Relaxed structures: Pnnm CuSe2(001) on Pn-3m Cu2O(111)

2 cells of CuSe2(001) on 2 of Cu2O(111), with [010] along [10-1]; the film is strained by +3.7% and −3.2% in the plane and +0.4% along its normal. The learned potential PET-MAD placed the film on the substrate, for up to three pairs of terminations. DFT then relaxed up to 6 Å on each side of the interface, with the rest of the substrate held and the rest of the film rigid, and the same atoms of each slab alone.

The interface (86 Cu, 36 O and 28 Se atoms), relaxed in r2SCAN+rVV10:
150
Lattice="5.996 0 0 0 10.3853 0 0 0 48" pbc="T T F"
O 3 1.224 7.204
O 0.002 6.417 7.204
Cu 1.522 0.423 7.859
Cu 4.491 0.457 7.874
Cu 2.971 2.905 7.869
Cu 1.493 5.65 7.874
Cu 4.52 5.616 7.859
Cu 5.969 8.097 7.869
Cu 0.071 2.359 8.095
Cu 3.069 7.552 8.095
O 2.999 4.689 8.359
O 0.001 9.882 8.359
O 5.981 3.45 9.646
O 2.983 8.642 9.646
Cu 3.003 4.962 10.196
Cu 5.989 5.174 10.224
Cu 0.005 10.155 10.196
Cu 2.991 10.367 10.224
Cu 1.473 2.615 10.326
Cu 4.501 2.601 10.311
Cu 1.503 7.794 10.311
Cu 4.471 7.808 10.326
O 2.986 1.71 10.833
O 5.984 6.903 10.833
O 0 0 12.03
O 2.998 5.193 12.03
Cu 0 1.731 12.642
Cu 2.998 1.731 12.642
Cu 1.499 4.327 12.642
Cu 4.497 4.327 12.642
Cu 0 6.923 12.642
Cu 2.998 6.923 12.642
Cu 1.499 9.52 12.642
Cu 4.497 9.52 12.642
O 0 3.462 13.254
O 2.998 8.654 13.254
O 2.998 1.731 14.478
O 0 6.923 14.478
Cu 1.499 0.865 15.09
Cu 4.497 0.865 15.09
Cu 0 3.462 15.09
Cu 2.998 3.462 15.09
Cu 1.499 6.058 15.09
Cu 4.497 6.058 15.09
Cu 0 8.654 15.09
Cu 2.998 8.654 15.09
O 0 0 15.702
O 2.998 5.193 15.702
O 0 3.462 16.926
O 2.998 8.654 16.926
Cu 0 0 17.538
Cu 2.998 0 17.538
Cu 1.499 2.596 17.538
Cu 4.497 2.596 17.538
Cu 0 5.193 17.538
Cu 2.998 5.193 17.538
Cu 1.499 7.789 17.538
Cu 4.497 7.789 17.538
O 2.998 1.731 18.15
O 0 6.923 18.15
O 0 0 19.374
O 2.998 5.193 19.374
Cu 0 1.731 19.986
Cu 2.998 1.731 19.986
Cu 1.499 4.327 19.986
Cu 4.497 4.327 19.986
Cu 0 6.923 19.986
Cu 2.998 6.923 19.986
Cu 1.499 9.52 19.986
Cu 4.497 9.52 19.986
O 0 3.462 20.598
O 2.998 8.654 20.598
O 2.998 1.731 21.822
O 0 6.923 21.822
Cu 1.499 0.865 22.434
Cu 4.497 0.865 22.434
Cu 0 3.462 22.434
Cu 2.998 3.462 22.434
Cu 1.499 6.058 22.434
Cu 4.497 6.058 22.434
Cu 0 8.654 22.434
Cu 2.998 8.654 22.434
O 2.996 5.196 23.048
O 0.004 10.382 22.963
O 0.005 3.554 24.265
O 2.943 8.543 24.262
Cu 1.508 2.625 24.79
Cu 4.501 2.635 24.835
Cu 2.955 10.316 24.801
Cu 5.855 10.363 24.762
Cu 3.072 5.185 24.887
Cu 5.987 5.271 24.959
Cu 1.435 7.724 24.971
Cu 4.435 7.734 25.022
O 2.995 1.696 25.34
O 5.944 6.947 25.752
O 5.66 0.005 26.547
O 3.204 5.152 26.716
Cu 1.203 9.591 27.102
Cu 0.094 1.676 27.172
Cu 2.953 1.787 27.227
Cu 4.713 4.112 27.175
Cu 1.705 4.22 27.215
Cu 2.788 6.935 27.183
Cu 4.114 9.563 27.159
Cu 0.147 6.303 27.554
O 2.611 8.696 27.679
O 0.269 3.322 27.829
Se 3.356 1.788 29.444
Se 5.164 5.288 29.458
Cu 1.132 0.864 29.626
Se 3.586 7.017 29.605
Se 4.928 10.335 29.552
Cu 1.389 6.104 29.811
Se 0.483 2.546 31.396
Se 1.996 4.377 31.445
Cu 4.247 8.75 31.424
Se 1.94 9.649 31.398
Se 0.541 7.778 31.453
Cu 4.237 3.448 31.625
Cu 1.208 0.902 33.219
Se 3.517 1.797 33.347
Se 4.958 5.18 33.298
Cu 1.274 6.087 33.26
Se 3.546 7.054 33.29
Se 4.94 10.308 33.337
Se 0.536 2.549 35.159
Cu 4.238 3.477 35.161
Se 1.949 4.416 35.16
Se 0.536 7.742 35.159
Cu 4.238 8.669 35.161
Se 1.949 9.609 35.16
Cu 1.24 0.893 37.004
Se 3.539 1.824 37.035
Se 4.94 5.145 37.033
Cu 1.24 6.085 37.004
Se 3.539 7.016 37.035
Se 4.94 10.337 37.033
Se 0.48 2.589 38.819
Se 1.999 4.38 38.823
Se 0.48 7.782 38.819
Se 1.999 9.573 38.823
Cu 4.234 3.479 39.07
Cu 4.234 8.672 39.07
Cu 1.232 0.889 40.28
Cu 1.232 6.081 40.28
Se 5.025 0.023 40.793
Se 3.441 1.751 40.798
Se 5.025 5.216 40.793
Se 3.441 6.944 40.798

The strained slab of Pnnm CuSe2(001) alone (14 Cu and 28 Se atoms), relaxed in r2SCAN+rVV10:
42
Lattice="5.996 0 0 0 10.3853 0 0 0 25.6" pbc="T T F"
Se 5.039 0.02 7.149
Se 3.461 1.762 7.147
Se 5.039 5.212 7.149
Se 3.461 6.954 7.147
Cu 1.252 0.891 7.638
Cu 1.252 6.084 7.638
Cu 4.25 3.486 8.921
Cu 4.25 8.679 8.921
Se 0.504 2.584 9.136
Se 2.001 4.389 9.135
Se 0.504 7.777 9.136
Se 2.001 9.582 9.135
Cu 1.253 0.888 10.921
Se 3.556 1.829 10.941
Se 4.948 5.139 10.942
Cu 1.253 6.081 10.921
Se 3.556 7.021 10.941
Se 4.948 10.332 10.942
Se 0.55 2.55 12.799
Cu 4.252 3.478 12.801
Se 1.963 4.417 12.801
Se 0.55 7.743 12.799
Cu 4.252 8.671 12.801
Se 1.963 9.61 12.801
Cu 1.254 0.894 14.644
Cu 1.254 6.087 14.644
Se 3.553 1.825 14.676
Se 4.954 5.146 14.674
Se 3.553 7.017 14.676
Se 4.954 10.338 14.674
Se 0.494 2.59 16.46
Se 2.013 4.381 16.463
Se 0.494 7.783 16.46
Se 2.013 9.574 16.463
Cu 4.248 3.48 16.711
Cu 4.248 8.673 16.711
Cu 1.246 0.89 17.92
Cu 1.246 6.082 17.92
Se 5.039 0.025 18.433
Se 3.454 1.752 18.438
Se 5.039 5.217 18.433
Se 3.454 6.945 18.438
